Relaxed surfaces of Ho6MnBi2 (P-62m)

Miller indices refer to the conventional cell with roughly a = 8.2 Å, c = 4.4 Å. A slab's termination, or an adsorbate's site, needn't be the most stable one. Unless it was free, the lattice is the bulk crystal's, which may come from another functional.

A (0001) slab (6 Bi, 18 Ho and 3 Mn atoms, net moment 2.1 μB), relaxed in r2SCAN with the first 9 atoms held:
27
Lattice="8.1897 0 0 -4.0948 7.0925 0 0 0 26.2466" pbc="T T F"
Mn 0 0 12.033
Ho 3.266 0 12.033
Ho -1.633 2.828 12.033
Ho 2.462 4.264 12.033
Ho 6.252 0 14.214
Ho 0.969 1.678 14.214
Bi 4.095 2.364 14.214
Bi 0 4.728 14.214
Ho -3.126 5.414 14.214
Mn 0 0 7.575
Ho 3.326 0 7.772
Ho -1.663 2.881 7.772
Ho 2.432 4.212 7.772
Ho 6.288 0 9.835
Ho 0.951 1.647 9.835
Ho -3.144 5.446 9.835
Bi 4.095 2.364 9.887
Bi 0 4.728 9.887
Ho 3.269 0 16.394
Ho -1.634 2.831 16.394
Ho 2.46 4.262 16.394
Mn 0 0 16.49
Ho 6.143 0 18.544
Ho 1.023 1.772 18.544
Bi 4.095 2.364 18.536
Bi 0 4.728 18.536
Ho -3.072 5.32 18.544

A (11-21) slab (8 Bi, 24 Ho and 4 Mn atoms), relaxed in r2SCAN with the first 18 atoms held:
36
Lattice="9.2792 0 0 -1.5629 9.1466 0 0 0 25.8699" pbc="T T F"
Bi 6.691 0.598 10.656
Bi -0.537 6.696 10.656
Ho 6.985 3.893 10.958
Ho 2.661 7.541 10.958
Ho 3.932 2.058 11.362
Ho 1.367 4.222 11.362
Ho 0.61 0.723 11.544
Mn 4.102 4.863 12.149
Ho 5.983 7.092 12.229
Bi 8.742 3.029 13.641
Bi 1.514 9.127 13.641
Ho 6.275 0.825 13.944
Ho -0.243 6.324 13.944
Ho 5.983 4.489 14.348
Ho 3.418 6.654 14.348
Ho 2.661 3.154 14.53
Mn 6.153 7.294 15.134
Ho 0.318 0.377 15.214
Bi 6.688 4.182 7.653
Bi 2.995 7.297 7.653
Ho 4.952 1.317 8.116
Ho 0.465 5.103 8.116
Ho 8.587 1.767 8.319
Ho 0.296 8.762 8.319
Ho 6.213 7.364 8.601
Mn 2.013 2.386 9.192
Ho 3.964 4.698 9.194
Bi 5.164 2.442 16.711
Bi 1.537 5.501 16.711
Ho 8.411 3.293 16.838
Ho 1.829 8.845 16.838
Ho 4.748 5.628 17.346
Ho 8.02 6.903 17.329
Ho 5.454 9.069 17.329
Mn 0.664 0.787 17.96
Ho 2.455 2.91 18.224

A (11-20) slab (6 Bi, 18 Ho and 3 Mn atoms, net moment 0.7 μB), relaxed in r2SCAN with the first 9 atoms held:
27
Lattice="4.3627 0 0 0 14.1849 0 0 0 26.4362" pbc="T T F"
Ho 2.181 7.092 11.765
Ho 0 4.264 12.07
Ho 0 9.921 12.07
Ho 0 0 12.874
Bi 2.181 2.364 13.703
Mn 0 7.092 13.703
Bi 2.181 11.821 13.703
Ho 2.181 5.414 14.671
Ho 2.181 8.771 14.671
Ho 2.181 0 7.644
Ho 0 2.771 8.208
Ho 0 11.414 8.208
Ho 0 7.092 9.225
Bi 2.181 4.797 9.461
Bi 2.181 9.388 9.461
Mn 0 0 9.592
Ho 2.181 1.679 10.56
Ho 2.181 12.506 10.56
Ho 2.181 0 15.87
Ho 0 2.859 16.191
Ho 0 11.326 16.191
Ho 0 7.092 16.978
Mn 0 0 17.647
Bi 2.181 4.746 17.765
Bi 2.181 9.438 17.765
Ho 2.181 1.781 18.787
Ho 2.181 12.404 18.787

A (10-10) slab (4 Bi, 12 Ho and 2 Mn atoms, net moment 0.2 μB), relaxed in r2SCAN:
18
Lattice="4.3627 0 0 0 8.1897 0 0 0 28.0892" pbc="T T F"
Ho 0 5.917 7.906
Bi 2.181 0.007 8.198
Ho 2.181 3.109 8.703
Mn 0 4.066 10.437
Ho 0 0.805 10.472
Ho 2.181 5.995 10.521
Ho 2.181 3.09 12.133
Bi 2.181 8.163 12.88
Ho 0 5.702 13.339
Ho 0 1.607 14.75
Bi 2.181 4.068 15.209
Ho 2.181 7.185 15.956
Ho 2.181 1.901 17.568
Ho 0 4.899 17.617
Mn 0 8.161 17.652
Ho 2.181 7.204 19.386
Bi 2.181 4.101 19.891
Ho 0 1.822 20.184
